Relaxed surfaces of CuNiO2 (C2/m)

Miller indices refer to the conventional cell with roughly a = 5.5 Å, b = 2.9 Å, c = 5.7 Å, beta = 118.6°. A slab's termination, or an adsorbate's site, needn't be the most stable one. Unless it was free, the lattice is the bulk crystal's, which may come from another functional.

A (100) slab (4 Cu, 4 Ni and 8 O atoms), relaxed in r2SCAN:
16
Lattice="2.821 0 0 0 5.5799 0 0 0 22.2012" pbc="T T F"
O 0 0.028 7.25
Cu 1.411 4.257 7.43
Ni 1.411 1.407 7.598
O 0 2.907 7.78
O 1.411 1.309 9.588
Ni 0 2.781 9.885
Cu 0 5.547 9.895
O 1.411 4.234 10.265
O 0 2.579 11.937
Cu 1.411 1.266 12.307
Ni 1.411 4.032 12.317
O 0 5.504 12.614
O 1.411 3.906 14.422
Ni 0 5.406 14.605
Cu 0 2.556 14.772
O 1.411 1.205 14.953

A (100) slab with OH added as an adsorbate (8 Cu, 1 H, 8 Ni and 17 O atoms, net moment 1 μB), relaxed in r2SCAN with the first 16 atoms held:
34
Lattice="-5.642 0 0 -2.821 -5.5799 0 0 0 22.2012" pbc="T T F"
O -5.642 -5.552 6
O -2.821 -5.552 6
Cu -4.232 -1.323 6.18
Cu -1.411 -1.323 6.18
Ni -7.053 -4.173 6.348
Ni -4.232 -4.173 6.348
O -5.642 -2.673 6.53
O -2.821 -2.673 6.53
O -7.053 -4.271 8.338
O -4.232 -4.271 8.338
Ni -5.642 -2.799 8.635
Ni -2.821 -2.799 8.635
Cu -5.642 -0.033 8.645
Cu -2.821 -0.033 8.645
O -4.232 -1.346 9.015
O -1.411 -1.346 9.015
O -5.642 -3.02 10.661
O -2.821 -3.013 10.681
Ni -4.237 -1.549 11.035
Ni -1.405 -1.549 11.035
Cu -7.046 -4.309 11.136
Cu -4.239 -4.309 11.136
O -2.821 -0.078 11.474
O -5.642 -0.042 11.455
O -4.286 -1.743 13
O -1.357 -1.742 12.999
Ni -2.821 -0.645 13.522
Ni -5.642 -0.535 13.475
Cu -6.925 -3.4 13.793
Cu -4.36 -3.4 13.797
O -7.006 -5.171 14.164
O -4.278 -5.172 14.166
O -2.821 -2.896 14.946
H -2.822 -3.503 15.697

A (100) slab (8 Cu, 8 Ni and 16 O atoms), relaxed in r2SCAN with the first 16 atoms held:
32
Lattice="-5.642 0 0 -2.821 -5.5799 0 0 0 22.2012" pbc="T T F"
O -5.642 -5.552 6
O -2.821 -5.552 6
Cu -4.232 -1.323 6.18
Cu -1.411 -1.323 6.18
Ni -7.053 -4.173 6.348
Ni -4.232 -4.173 6.348
O -5.642 -2.673 6.53
O -2.821 -2.673 6.53
O -7.053 -4.271 8.338
O -4.232 -4.271 8.338
Ni -5.642 -2.799 8.635
Ni -2.821 -2.799 8.635
Cu -5.642 -0.033 8.645
Cu -2.821 -0.033 8.645
O -4.232 -1.346 9.015
O -1.411 -1.346 9.015
O -5.642 -3.013 10.669
O -2.821 -3.013 10.668
Ni -4.232 -1.549 11.04
Ni -1.411 -1.549 11.04
Cu -7.053 -4.307 11.132
Cu -4.232 -4.307 11.132
O -5.642 -0.065 11.459
O -2.821 -0.065 11.459
O -4.231 -1.722 13.037
O -1.411 -1.722 13.037
Ni -5.642 -0.547 13.494
Ni -2.821 -0.547 13.494
Cu -7.053 -3.411 13.664
Cu -4.231 -3.411 13.664
O -7.053 -5.12 14.157
O -4.231 -5.12 14.157

A (100) slab (8 Cu, 8 Ni and 16 O atoms), relaxed in HSE06+D4 with the first 16 atoms held:
32
Lattice="-5.642 0 0 -2.821 -5.5799 0 0 0 22.2012" pbc="T T F"
O -5.642 -5.552 6
O -2.821 -5.552 6
Cu -4.232 -1.323 6.18
Cu -1.411 -1.323 6.18
Ni -7.053 -4.173 6.348
Ni -4.232 -4.173 6.348
O -5.642 -2.673 6.53
O -2.821 -2.673 6.53
O -7.053 -4.271 8.338
O -4.232 -4.271 8.338
Ni -5.642 -2.799 8.635
Ni -2.821 -2.799 8.635
Cu -5.642 -0.033 8.645
Cu -2.821 -0.033 8.645
O -4.232 -1.346 9.015
O -1.411 -1.346 9.015
O -5.642 -3.031 10.677
O -2.821 -3.031 10.677
Ni -4.232 -1.554 11.032
Ni -1.411 -1.554 11.032
Cu -7.053 -4.312 11.104
Cu -4.232 -4.312 11.104
O -5.642 -0.05 11.442
O -2.821 -0.05 11.442
O -4.232 -1.69 13.046
O -1.411 -1.69 13.046
Ni -5.642 -0.535 13.461
Ni -2.821 -0.535 13.461
Cu -7.053 -3.386 13.678
Cu -4.231 -3.386 13.678
O -7.053 -5.124 14.112
O -4.232 -5.124 14.112

A (100) slab with OH added as an adsorbate (8 Cu, 1 H, 8 Ni and 17 O atoms, net moment 1 μB), relaxed in HSE06+D4 with the first 16 atoms held:
34
Lattice="-5.642 0 0 -2.821 -5.5799 0 0 0 22.2012" pbc="T T F"
O -5.642 -5.552 6
O -2.821 -5.552 6
Cu -4.232 -1.323 6.18
Cu -1.411 -1.323 6.18
Ni -7.053 -4.173 6.348
Ni -4.232 -4.173 6.348
O -5.642 -2.673 6.53
O -2.821 -2.673 6.53
O -7.053 -4.271 8.338
O -4.232 -4.271 8.338
Ni -5.642 -2.799 8.635
Ni -2.821 -2.799 8.635
Cu -5.642 -0.033 8.645
Cu -2.821 -0.033 8.645
O -4.232 -1.346 9.015
O -1.411 -1.346 9.015
O -5.642 -3.031 10.692
O -2.821 -3.037 10.668
Ni -4.227 -1.551 11.029
Ni -1.415 -1.551 11.029
Cu -7.06 -4.312 11.107
Cu -4.225 -4.312 11.107
O -2.821 -0.026 11.447
O -5.642 -0.059 11.459
O -4.177 -1.711 13.015
O -1.465 -1.711 13.015
Ni -2.821 -0.525 13.45
Ni -5.642 -0.628 13.505
Cu -7.182 -3.368 13.833
Cu -4.102 -3.368 13.833
O -7.095 -5.168 14.126
O -4.189 -5.168 14.126
O -5.642 -2.837 14.975
H -5.642 -3.394 15.756
